Relaxed structures: I41/amd Sn(110) on P63/mmc Nb2GaC(0001)

4 cells of Sn(110) on 6 of Nb2GaC(0001), with [001] along [11-20]; the film is strained by −1.6% and −1.9% in the plane and +1.4% along its normal. The learned potential PET-MAD placed the film on the substrate, for up to three pairs of terminations. DFT then relaxed up to 6 Å on each side of the interface, with the rest of the substrate held and the rest of the film rigid, and the same atoms of each slab alone.

The strained slab of I41/amd Sn(110) alone (Sn24), relaxed in r2SCAN+rVV10:
24
Lattice="3.1261 0 0 0 16.244 0 0 0 24" pbc="T T F"
Sn 1.839 0.058 6.787
Sn 0.281 4.121 6.785
Sn 1.847 8.183 6.785
Sn 0.274 12.244 6.787
Sn 1.928 2.249 8.791
Sn 0.37 6.309 8.789
Sn 1.917 10.37 8.793
Sn 0.357 14.431 8.794
Sn 0.125 0.284 10.938
Sn 1.687 4.345 10.936
Sn 0.14 8.405 10.937
Sn 1.697 12.466 10.938
Sn 0.445 2.436 13.02
Sn 2.008 6.497 13.02
Sn 0.445 10.557 13.02
Sn 2.008 14.618 13.02
Sn 1.225 0.405 15.177
Sn 2.788 4.466 15.177
Sn 1.225 8.527 15.177
Sn 2.788 12.588 15.177
Sn 2.015 2.433 17.206
Sn 0.452 6.494 17.206
Sn 2.015 10.555 17.206
Sn 0.452 14.616 17.206
